Relaxed structures from a DFT study of As on Si's site next to a vacancy of Si in Si (Fd-3m)

They can include metastable forms and reference structures, such as a clean host or a free molecule. Learned potentials proposed many of the starting structures, and made any amorphous part.

A periodic cell (AsSi254, charge -1), relaxed in HSE06:
255
Lattice="-10.8781 10.8781 10.8781 10.8781 -10.8781 10.8781 10.8781 10.8781 -10.8781" pbc="T T T"
Si 9.526 6.798 -6.799
Si 6.816 14.925 -6.762
Si 10.886 5.439 -5.432
Si 8.157 8.156 -5.444
Si 8.173 13.567 -5.426
Si 14.96 4.094 -4.053
Si 6.798 6.794 -4.082
Si 12.247 6.799 -4.064
Si 9.515 9.517 -4.084
Si 6.796 12.225 -4.074
Si 10.88 2.72 -2.72
Si 16.324 2.781 -2.65
Si 8.159 5.434 -2.722
Si 13.612 5.458 -2.682
Si 5.437 8.152 -2.72
Si 10.871 8.159 -2.722
Si 2.72 10.874 -2.722
Si 8.153 10.87 -2.717
Si 5.437 13.596 -2.726
Si 14.96 1.359 -1.36
Si 6.795 4.045 -1.396
Si 12.241 4.077 -1.356
Si 4.076 6.789 -1.363
Si 9.518 6.794 -1.358
Si 1.361 9.515 -1.36
Si 6.797 9.51 -1.355
Si 12.215 9.538 -1.367
Si 4.081 12.236 -1.362
Si 9.504 12.245 -1.365
Si 16.323 0.001 0.001
Si 2.713 2.714 -0.019
Si 8.16 2.717 -0.009
Si 13.599 2.708 -0.003
Si 5.442 5.417 -0.02
Si 10.889 5.446 0.003
Si 2.719 8.153 0.001
Si 8.158 8.153 0.004
Si 0.012 10.877 -0.003
Si 5.439 10.877 0.002
Si 10.855 10.889 -0.006
Si 2.724 13.604 -0.007
Si 4.079 4.068 1.347
Si -1.348 20.397 1.348
Si 4.071 -1.351 1.352
Si 14.958 -1.359 1.361
Si 1.339 1.381 1.355
Si 6.798 1.354 1.35
Si 12.232 1.353 1.356
Si 17.674 1.366 1.366
Si 9.521 4.079 1.355
Si 14.943 4.072 1.357
Si 1.354 6.801 1.365
Si 6.796 6.786 1.354
Si 12.259 6.799 1.368
Si -1.352 9.533 1.357
Si 4.08 9.518 1.361
Si 9.515 9.518 1.364
Si 1.367 12.244 1.356
Si 6.798 12.242 1.362
Si 4.084 14.963 1.355
Si 1.366 17.678 1.351
Si 5.432 -2.712 2.718
Si 10.871 -2.721 2.723
Si 2.707 0.013 2.714
Si 8.153 -0.006 2.718
Si 13.592 -0.004 2.723
Si 19.042 -0.002 2.71
Si 5.44 2.713 2.715
Si 10.872 2.709 2.719
Si 16.317 2.726 2.726
Si -0.036 2.756 2.717
Si 2.722 5.434 2.71
Si 8.16 5.435 2.72
Si 13.606 5.416 2.732
Si -0.006 8.159 2.726
Si 5.443 8.16 2.719
Si 10.884 8.155 2.712
Si -2.695 10.87 2.731
Si 2.724 10.884 2.723
Si 8.159 10.884 2.725
Si 0.011 13.605 2.719
Si 5.441 13.605 2.723
Si -2.715 16.316 2.72
Si 2.726 16.324 2.719
Si 0.007 19.036 2.715
Si 4.086 -4.078 4.085
Si 9.516 -4.082 4.089
Si 14.946 -4.078 4.089
Si 1.368 -1.365 4.08
Si 6.799 -1.366 4.085
Si 12.229 -1.362 4.087
Si 17.68 -1.361 4.073
Si -1.352 1.35 4.075
Si 4.085 1.352 4.08
Si 9.512 1.351 4.081
Si 14.956 1.359 4.077
Si 1.37 4.072 4.075
Si 6.8 4.072 4.079
Si 12.228 4.07 4.075
Si -1.326 6.781 4.116
Si 4.081 6.797 4.073
Si 9.521 6.8 4.076
Si 1.361 9.52 4.077
Si 6.798 9.53 4.089
Si -1.351 12.248 4.075
Si 4.082 12.247 4.087
Si 1.369 14.964 4.081
Si 2.726 -2.721 5.448
Si 0.005 -0.006 5.435
Si 5.441 -0.006 5.448
Si 16.315 -0.005 5.434
Si 2.727 2.715 5.435
Si 8.159 2.713 5.446
Si 13.594 2.717 5.437
Si 5.443 5.441 5.434
Si 10.885 5.438 5.431
Si 16.31 5.424 5.405
Si -2.704 8.166 5.405
Si 2.725 8.161 5.434
Si 8.164 8.164 5.438
Si 0.003 10.882 5.437
Si -2.718 13.591 5.431
Si 5.444 -5.434 5.455
Si 10.871 -5.445 5.457
Si 8.154 -2.724 5.455
Si 13.574 -2.725 5.461
Si 10.867 -0.007 5.453
Si 0.031 5.425 5.452
Si 5.445 10.902 5.461
Si 2.727 13.61 5.453
Si 12.324 6.811 6.694
Si -4.092 12.152 6.693
Si 9.502 -6.782 6.835
Si 6.793 -4.073 6.828
Si 12.199 -4.077 6.839
Si 4.084 -1.364 6.816
Si 9.504 -1.363 6.825
Si 14.956 -1.364 6.797
Si 1.358 1.362 6.794
Si 6.8 1.352 6.814
Si 12.237 1.357 6.798
Si -1.353 4.073 6.798
Si 4.081 4.084 6.794
Si 9.524 4.082 6.796
Si 14.961 4.079 6.788
Si -4.07 6.79 6.755
Si 1.373 6.802 6.803
Si 6.804 6.801 6.796
Si -1.359 9.515 6.787
Si 4.084 9.52 6.797
Si 9.535 9.526 6.788
Si 1.363 12.239 6.798
Si 6.796 12.277 6.839
Si -1.362 14.953 6.796
Si -2.723 5.443 8.14
Si 13.602 5.445 8.132
Si -5.429 8.148 8.119
Si 10.932 8.151 8.097
Si -2.725 10.874 8.132
Si -5.432 13.543 8.097
Si 10.879 -8.16 8.158
Si 13.586 -5.45 8.16
Si 8.138 -5.418 8.22
Si 5.436 -2.716 8.198
Si 10.817 -2.726 8.228
Si 2.713 0.007 8.156
Si 8.141 -0.014 8.196
Si 0.001 2.72 8.16
Si 5.44 2.727 8.156
Si 10.878 2.718 8.158
Si 2.729 5.446 8.161
Si 8.165 5.439 8.156
Si 0.002 8.161 8.152
Si 5.446 8.162 8.158
Si 2.724 10.879 8.156
Si 8.17 10.89 8.16
Si 9.507 -9.493 9.531
Si 12.212 -6.788 9.53
Si 4.06 1.384 9.511
Si 9.522 1.357 9.523
Si -4.082 4.085 9.507
Si 1.354 4.094 9.513
Si 6.804 4.081 9.52
Si 12.243 4.087 9.504
Si -6.795 6.805 9.495
Si -1.365 6.802 9.507
Si 4.088 6.802 9.523
Si 9.553 6.803 9.483
Si -4.085 9.514 9.494
Si 1.361 9.517 9.516
Si 6.809 9.522 9.515
Si -6.802 12.223 9.485
Si -1.368 12.233 9.504
Si 6.754 -6.686 9.645
Si 4.09 -4.063 9.588
Si 9.406 -4.035 9.645
Si 6.784 -1.37 9.588
Si 8.14 -8.121 10.899
Si 10.841 -5.421 10.899
Si 2.698 -2.669 10.877
Si 5.39 0.022 10.877
Si -2.728 2.729 10.875
Si 2.709 2.743 10.872
Si 8.153 2.709 10.881
Si -5.442 5.446 10.867
Si -0.009 5.449 10.875
Si 5.445 5.441 10.881
Si 10.881 5.438 10.869
Si -8.156 8.162 10.861
Si -2.727 8.162 10.866
Si 2.72 8.159 10.88
Si 8.181 8.157 10.858
Si -5.442 10.876 10.861
Si -0.006 10.874 10.871
Si 5.446 -5.264 11.115
Si 7.985 -2.726 11.114
Si 6.799 1.339 12.246
Si 1.337 1.383 12.215
Si -1.369 4.089 12.237
Si 4.08 4.083 12.242
Si 9.519 4.077 12.234
Si -4.087 6.806 12.233
Si 1.356 6.8 12.24
Si 6.812 6.802 12.232
Si -1.365 9.514 12.233
Si 9.446 -6.726 12.274
As 4.164 -1.443 12.322
Si 6.471 -3.75 12.869
Si 2.704 0.016 13.534
Si -0.011 2.731 13.6
Si 5.443 2.714 13.59
Si -2.728 5.448 13.6
Si 2.714 5.439 13.603
Si 5.438 8.156 13.598
Si 8.072 -5.352 13.673
Si 4.342 -4.124 14.665
Si 6.845 -1.623 14.664
Si 1.41 -1.383 14.923
Si 4.103 1.309 14.923
Si -1.351 1.358 14.966
Si -4.076 4.082 14.968
Si 1.362 4.071 14.966
Si 6.798 4.077 14.954
Si 2.889 -2.788 16.127
Si 5.508 -0.17 16.126
Si 0.034 -0.018 16.295
Si -2.714 2.727 16.336
Si 2.737 2.686 16.294
Si 5.434 5.434 16.316
Si 4.116 -1.397 17.582
Si 1.366 1.354 17.667
Si 4.072 4.063 17.666
Si 2.75 -0.031 18.976
Si 1.375 -1.356 20.363
Si 0.006 0.006 21.737

A periodic cell (AsSi254, charge +1), relaxed in DD-r2SCAN (8.5% exact exchange):
255
Lattice="-10.8755 10.8755 10.8755 10.8755 -10.8755 10.8755 10.8755 10.8755 -10.8755" pbc="T T T"
Si 9.518 9.516 -9.515
Si 8.156 10.876 -8.158
Si 14.951 6.794 -6.792
Si 12.213 9.495 -6.77
Si 9.513 12.233 -6.792
Si 13.585 8.139 -5.426
Si 8.153 8.158 -5.442
Si 5.439 10.876 -5.435
Si 10.857 10.866 -5.426
Si 14.958 4.077 -4.078
Si 6.795 6.802 -4.087
Si 12.229 6.785 -4.07
Si 4.076 9.517 -4.076
Si 9.503 9.511 -4.07
Si 6.795 12.24 -4.078
Si 4.078 14.959 -4.073
Si 5.442 2.723 -2.721
Si 10.877 2.726 -2.718
Si 16.316 2.719 -2.716
Si 2.727 5.431 -2.709
Si 13.601 5.434 -2.718
Si 8.171 5.453 -2.74
Si 5.444 8.159 -2.718
Si 10.877 8.159 -2.718
Si 2.719 10.874 -2.714
Si 8.153 10.883 -2.718
Si 5.437 13.598 -2.716
Si 2.716 16.319 -2.715
Si 9.519 1.36 -1.36
Si 14.956 1.358 -1.359
Si 6.816 4.097 -1.392
Si 12.246 4.077 -1.361
Si 4.078 6.801 -1.36
Si 9.521 6.803 -1.362
Si 14.955 6.792 -1.351
Si 1.361 9.511 -1.355
Si 6.795 9.527 -1.361
Si 4.076 12.238 -1.359
Si 9.51 12.237 -1.351
Si 1.398 4.075 -1.319
Si 12.229 9.511 -1.344
Si 0.014 0.002 0.013
Si 10.868 0.009 0.009
Si 13.599 2.717 0.003
Si 8.17 2.765 -0.011
Si 0.012 5.427 0.013
Si 5.484 5.452 -0.011
Si 10.899 5.453 -0.012
Si 2.727 8.15 0.009
Si 8.171 8.18 -0.012
Si 5.435 10.881 0.003
Si 2.709 13.596 -0.008
Si 5.417 0.068 0.063
Si 2.787 2.699 0.063
Si 9.551 4.097 1.343
Si 6.815 6.832 1.343
Si 4.072 -1.338 1.394
Si 9.478 -1.32 1.365
Si 1.38 1.354 1.394
Si 12.239 1.36 1.363
Si 17.673 1.356 1.356
Si 6.787 1.499 1.372
Si -1.358 4.074 1.367
Si 4.218 4.069 1.372
Si 14.956 4.076 1.364
Si 1.398 6.759 1.365
Si 12.246 6.802 1.364
Si -1.344 9.501 1.36
Si 4.078 9.521 1.363
Si 9.52 9.527 1.364
Si 1.356 12.235 1.357
Si 6.794 12.238 1.364
Si -1.36 14.954 1.359
Si 4.074 14.955 1.356
Si 1.359 17.676 1.361
Si 5.433 -2.718 2.725
Si 10.852 -2.694 2.726
Si 16.313 -2.719 2.718
Si 13.597 -0.002 2.721
Si 8.096 0.068 2.741
Si 0 2.715 2.725
Si 10.88 2.723 2.717
Si 16.315 2.717 2.723
Si -2.717 5.439 2.722
Si 2.786 5.377 2.741
Si 13.599 5.438 2.723
Si 8.17 5.451 2.675
Si 0.024 8.133 2.726
Si 5.441 8.162 2.717
Si 10.877 8.159 2.715
Si -2.709 10.866 2.72
Si 2.716 10.878 2.721
Si 8.156 10.881 2.724
Si 0 13.594 2.718
Si 5.436 13.597 2.723
Si 2.719 16.313 2.717
Si -0.008 19.025 2.72
Si 2.703 -0.015 2.785
Si 6.787 4.069 3.942
As 4.169 1.451 3.99
Si 9.507 -4.069 4.084
Si 14.952 -4.076 4.078
Si 12.234 -1.358 4.081
Si 17.671 -1.357 4.076
Si 6.765 -1.338 4.087
Si 9.524 1.361 4.079
Si 14.954 1.359 4.082
Si 1.38 4.046 4.087
Si -4.078 4.084 4.085
Si 12.239 4.077 4.08
Si -1.35 6.789 4.084
Si 4.08 6.805 4.079
Si 9.518 6.8 4.08
Si -4.073 9.513 4.081
Si 1.36 9.516 4.081
Si 6.795 9.521 4.08
Si -1.358 12.234 4.078
Si 4.077 12.236 4.082
Si 1.361 14.953 4.076
Si -1.365 17.667 4.079
Si 5.441 -5.438 5.44
Si 10.874 -5.432 5.443
Si 8.145 -2.704 5.438
Si 13.595 -2.721 5.442
Si 10.878 -0.002 5.443
Si -2.72 2.723 5.44
Si 8.096 2.698 5.372
Si 13.597 2.72 5.443
Si 0.014 5.427 5.438
Si 5.417 5.377 5.372
Si 10.868 5.431 5.432
Si 8.149 8.149 5.432
Si -2.714 8.156 5.443
Si 2.716 8.159 5.443
Si 13.592 8.154 5.44
Si -5.437 10.873 5.438
Si -0.003 10.876 5.442
Si 5.438 10.878 5.443
Si 10.873 10.874 5.44
Si -2.72 13.593 5.435
Si 2.719 13.596 5.44
Si 0.001 16.31 5.433
Si 5.373 -0.015 5.455
Si 2.703 2.655 5.455
Si -5.437 5.448 5.45
Si 9.532 -6.795 6.816
Si 6.798 -4.075 6.8
Si 12.237 -4.08 6.805
Si 4.053 -1.381 6.822
Si 9.514 -1.359 6.799
Si 1.337 1.335 6.822
Si 6.764 1.353 6.778
Si 12.234 1.359 6.799
Si 4.072 4.046 6.778
Si -1.357 4.08 6.8
Si 9.477 4.075 6.76
Si -4.077 6.814 6.816
Si 1.36 6.795 6.799
Si 6.794 6.759 6.76
Si 12.229 6.795 6.798
Si -6.798 9.517 6.8
Si -1.362 9.518 6.805
Si 4.078 9.516 6.799
Si 9.513 9.511 6.798
Si -4.08 12.236 6.795
Si 1.36 12.234 6.799
Si 6.802 12.235 6.803
Si -6.797 14.953 6.795
Si -1.355 14.952 6.789
Si 8.145 0.002 8.144
Si 10.852 2.715 8.135
Si 2.72 5.427 8.144
Si 8.145 5.427 8.147
Si 5.433 8.133 8.135
Si 10.9 -8.161 8.183
Si 8.162 -5.437 8.162
Si 5.438 -2.726 8.167
Si 10.877 -2.721 8.161
Si 2.709 -0.01 8.177
Si -0.008 2.72 8.167
Si 5.433 2.715 8.159
Si -2.718 5.444 8.162
Si -5.443 8.181 8.183
Si -0.003 8.158 8.161
Si 10.873 8.154 8.157
Si -2.726 10.884 8.166
Si 2.717 10.876 8.162
Si 8.162 10.873 8.161
Si 9.525 -9.519 9.527
Si 6.8 -6.797 9.518
Si 9.525 -4.083 9.523
Si 6.798 -1.36 9.516
Si 4.075 1.357 9.521
Si 9.507 1.357 9.509
Si -4.079 4.081 9.519
Si 1.359 4.08 9.516
Si 6.792 4.074 9.517
Si 12.219 4.08 9.503
Si -6.8 6.807 9.527
Si -1.364 6.807 9.523
Si 4.075 6.788 9.509
Si 9.511 6.793 9.509
Si -9.516 9.517 9.52
Si 1.354 9.518 9.521
Si 6.799 9.5 9.503
Si -6.796 12.237 9.51
Si -4.082 9.556 9.557
Si 8.159 -8.158 10.877
Si 5.441 -5.441 10.882
Si 2.726 -2.718 10.882
Si 8.162 -2.721 10.877
Si 0.001 0.007 10.882
Si 5.441 0 10.878
Si 10.874 -0.003 10.873
Si -2.723 2.723 10.882
Si 2.719 2.723 10.878
Si 8.157 2.718 10.876
Si -5.439 5.44 10.877
Si -0.003 5.444 10.877
Si 5.436 5.439 10.876
Si 10.872 5.439 10.872
Si -8.155 8.172 10.889
Si -2.73 8.169 10.889
Si 2.716 8.156 10.873
Si 8.157 8.154 10.872
Si 5.438 10.866 10.868
Si 6.8 -4.078 12.237
Si 4.083 -1.357 12.239
Si 1.361 1.364 12.239
Si 6.803 1.356 12.237
Si -1.36 4.081 12.237
Si 4.074 4.084 12.237
Si -4.083 6.799 12.242
Si 1.343 6.813 12.236
Si 6.797 6.798 12.235
Si 4.078 9.513 12.232
Si 5.441 -2.719 13.597
Si 2.719 0 13.595
Si 0 2.722 13.597
Si 5.436 2.718 13.595
Si -2.719 5.44 13.598
Si 2.709 5.448 13.596
Si 8.153 5.435 13.593
Si 4.081 -4.076 14.958
Si 1.359 -1.359 14.958
Si -1.358 1.363 14.958
Si 4.077 1.359 14.956
Si -4.073 4.079 14.96
Si 1.356 4.084 14.956
Si 6.795 4.076 14.953
Si -2.709 2.72 16.326
Si 2.716 2.72 16.313
Si 5.435 5.438 16.311
Si 1.36 1.359 17.675
Si 2.716 -0.002 19.032

A periodic cell (AsSi254, net moment 1 μB), relaxed in DD-r2SCAN (8.5% exact exchange):
255
Lattice="-10.8755 10.8755 10.8755 10.8755 -10.8755 10.8755 10.8755 10.8755 -10.8755" pbc="T T T"
Si 9.523 9.523 -9.513
Si 10.877 8.159 -8.154
Si 8.161 10.885 -8.159
Si 9.517 6.798 -6.8
Si 12.226 9.508 -6.774
Si 8.155 8.167 -5.451
Si 13.59 8.147 -5.424
Si 5.436 10.874 -5.434
Si 10.866 10.872 -5.424
Si 14.956 4.079 -4.078
Si 6.795 6.809 -4.102
Si 12.232 6.789 -4.073
Si 4.075 9.51 -4.075
Si 9.507 9.514 -4.073
Si 6.797 12.237 -4.078
Si 4.076 14.956 -4.075
Si 8.179 5.46 -2.771
Si 10.863 2.721 -2.716
Si 16.314 2.718 -2.718
Si 2.725 5.43 -2.719
Si 13.595 5.433 -2.715
Si 5.44 8.144 -2.716
Si 10.876 8.158 -2.718
Si 8.151 10.876 -2.715
Si 5.437 13.596 -2.718
Si 2.72 16.319 -2.713
Si 9.488 1.373 -1.351
Si 6.828 4.11 -1.432
Si 12.232 4.075 -1.36
Si 4.091 6.769 -1.351
Si 9.517 6.799 -1.368
Si 1.368 9.496 -1.351
Si 6.794 9.514 -1.36
Si 4.075 12.232 -1.362
Si 1.364 14.956 -1.353
Si 1.399 4.063 -1.338
Si 14.953 6.789 -1.35
Si 12.226 9.508 -1.34
Si 9.507 12.235 -1.35
Si 0.019 0.003 0.008
Si 10.843 0.018 0.008
Si 16.311 0.005 0.004
Si 5.406 0.07 0.011
Si 2.789 2.688 0.011
Si 13.589 2.713 0
Si 8.113 2.762 -0.015
Si 0.032 5.42 0.009
Si 5.48 5.395 -0.015
Si 10.874 5.44 -0.005
Si 16.316 5.43 0.006
Si 2.736 8.125 0.008
Si 13.594 8.15 0.009
Si 8.158 8.156 -0.005
Si 0.008 10.861 0.001
Si 5.432 10.87 0
Si 10.868 10.876 0.009
Si 2.724 13.593 0.004
Si 8.148 13.597 0.006
Si 0.005 16.317 0.005
Si 6.501 1.702 1.341
Si 4.42 3.782 1.341
Si 9.507 4.087 1.347
Si 6.805 6.789 1.347
Si 14.946 -1.354 1.359
Si 4.074 -1.325 1.373
Si 9.398 -1.242 1.378
Si 1.393 1.356 1.373
Si 12.221 1.365 1.363
Si 17.675 1.367 1.359
Si -1.345 4.072 1.363
Si 14.951 4.07 1.361
Si 1.476 6.679 1.378
Si 12.232 6.793 1.363
Si -1.315 9.47 1.365
Si 4.083 9.503 1.363
Si 9.511 9.514 1.363
Si 1.365 12.228 1.359
Si 6.789 12.233 1.361
Si -1.354 14.954 1.362
Si 4.086 14.956 1.359
Si 1.365 17.681 1.362
Si 5.429 -2.7 2.719
Si 16.309 -2.712 2.717
Si 10.804 -2.647 2.716
Si 13.584 0.005 2.72
Si 7.956 0.207 2.695
Si 0.019 2.711 2.719
Si 10.857 2.727 2.716
Si 16.313 2.719 2.726
Si 2.925 5.237 2.695
Si -2.708 5.431 2.721
Si 8.162 5.443 2.715
Si 13.59 5.429 2.719
Si 0.071 8.085 2.716
Si 5.445 8.139 2.716
Si 10.876 8.158 2.721
Si -2.692 10.848 2.715
Si 2.723 10.866 2.72
Si 8.147 10.872 2.719
Si 0.007 13.59 2.717
Si 5.438 13.595 2.726
Si -2.718 16.314 2.716
Si 2.727 16.318 2.716
Si 2.718 0 2.776
As 4.175 1.457 4.012
Si 4.081 -4.071 4.081
Si 9.497 -4.053 4.079
Si 14.944 -4.069 4.073
Si 6.755 -1.299 4.07
Si 12.216 -1.347 4.079
Si 17.672 -1.349 4.071
Si -1.352 1.362 4.081
Si 9.473 1.383 4.068
Si 14.949 1.359 4.083
Si 1.419 4.037 4.07
Si -4.075 4.082 4.084
Si 6.833 4.115 4.101
Si 12.226 4.075 4.08
Si -1.334 6.778 4.079
Si 4.101 6.755 4.068
Si 9.519 6.8 4.083
Si 14.954 6.788 4.074
Si -4.067 9.505 4.074
Si 1.371 9.497 4.079
Si 6.793 9.508 4.08
Si -1.351 12.226 4.073
Si 4.077 12.231 4.083
Si 9.507 12.235 4.074
Si 1.369 14.953 4.071
Si 5.44 -5.432 5.441
Si 10.866 -5.423 5.435
Si 8.134 -2.68 5.424
Si 13.583 -2.714 5.435
Si 10.847 0.013 5.425
Si -2.714 2.721 5.441
Si 13.588 2.719 5.442
Si -5.437 5.443 5.445
Si 0.039 5.416 5.424
Si 10.868 5.433 5.443
Si -2.705 8.147 5.435
Si 2.731 8.129 5.425
Si 13.591 8.146 5.428
Si 8.151 8.15 5.443
Si 0.005 10.865 5.435
Si 5.437 10.87 5.442
Si 10.864 10.873 5.428
Si -2.716 13.589 5.425
Si 2.717 13.593 5.441
Si 0.009 16.312 5.425
Si 5.379 -0.004 5.472
Si 2.714 2.661 5.472
Si 8.142 2.729 5.451
Si 5.447 5.424 5.451
Si 9.526 -6.794 6.806
Si 6.798 -4.063 6.794
Si 12.235 -4.08 6.8
Si 4.056 -1.374 6.831
Si 9.51 -1.354 6.797
Si 1.344 1.338 6.831
Si 6.776 1.361 6.799
Si 12.221 1.357 6.795
Si -1.345 4.08 6.794
Si 4.079 4.058 6.799
Si 9.512 4.079 6.814
Si -4.076 6.808 6.806
Si 1.365 6.791 6.797
Si 6.798 6.793 6.814
Si 12.232 6.794 6.798
Si -1.361 9.517 6.8
Si 4.075 9.503 6.795
Si 9.513 9.514 6.798
Si -4.079 12.234 6.783
Si 1.353 12.232 6.801
Si 6.799 12.233 6.801
Si -1.348 14.952 6.773
Si -5.437 13.596 8.137
Si 10.896 -8.158 8.168
Si 8.164 -5.43 8.156
Si 5.439 -2.726 8.172
Si 10.875 -2.72 8.156
Si 2.709 -0.009 8.189
Si 8.148 0.001 8.157
Si 13.588 -0.008 8.156
Si -0.007 2.721 8.172
Si 5.436 2.718 8.174
Si 10.877 2.717 8.167
Si -2.712 5.446 8.156
Si 2.719 5.429 8.157
Si 8.156 5.438 8.173
Si -5.44 8.177 8.168
Si -0.001 8.157 8.156
Si 5.436 8.159 8.167
Si 10.873 8.154 8.157
Si -2.727 10.882 8.156
Si 2.711 10.869 8.156
Si 8.162 10.877 8.163
Si 9.528 -9.515 9.523
Si 6.801 -6.794 9.513
Si 9.536 -4.088 9.525
Si 6.804 -1.365 9.525
Si 4.077 1.359 9.532
Si 9.516 1.352 9.521
Si -4.076 4.083 9.513
Si 1.353 4.086 9.525
Si 6.796 4.078 9.53
Si -6.797 6.81 9.523
Si -1.37 6.818 9.525
Si 4.07 6.798 9.521
Si 9.518 6.799 9.524
Si 1.339 9.525 9.525
Si 6.798 9.521 9.523
Si -4.094 9.556 9.538
Si -6.821 12.212 9.456
Si 4.075 12.232 9.513
Si 8.164 -8.153 10.875
Si 8.171 -2.731 10.88
Si 5.442 -0.005 10.884
Si 2.713 2.724 10.884
Si 8.161 2.715 10.882
Si -5.434 5.445 10.875
Si 5.433 5.443 10.882
Si -0.012 5.453 10.88
Si -8.154 8.176 10.884
Si -2.738 8.189 10.884
Si 2.704 8.165 10.877
Si 8.16 8.163 10.881
Si 6.805 -4.086 12.237
Si 4.08 -1.364 12.24
Si 6.81 1.347 12.241
Si 1.355 1.362 12.24
Si -1.368 4.086 12.237
Si 4.065 4.092 12.241
Si -4.085 6.812 12.239
Si 1.313 6.843 12.24
Si 6.796 6.803 12.237
Si 5.442 -2.727 13.594
Si 2.719 0 13.593
Si -0.008 2.724 13.594
Si 5.438 2.719 13.591
Si -2.726 5.449 13.597
Si 2.691 5.465 13.591
Si 4.078 1.36 14.949
Si 1.348 4.09 14.95
Si 6.797 4.079 14.948
Si 1.36 -1.359 14.952
Si -4.076 4.082 14.96
Si 5.442 -0.006 16.301
Si -2.715 2.72 16.321
Si 2.712 2.723 16.301
Si 5.432 5.442 16.301
Si 4.078 -1.37 17.653
Si 1.348 1.36 17.653
Si 4.077 4.078 17.659
Si 2.701 -0.017 18.99
Si 1.359 -1.359 20.385
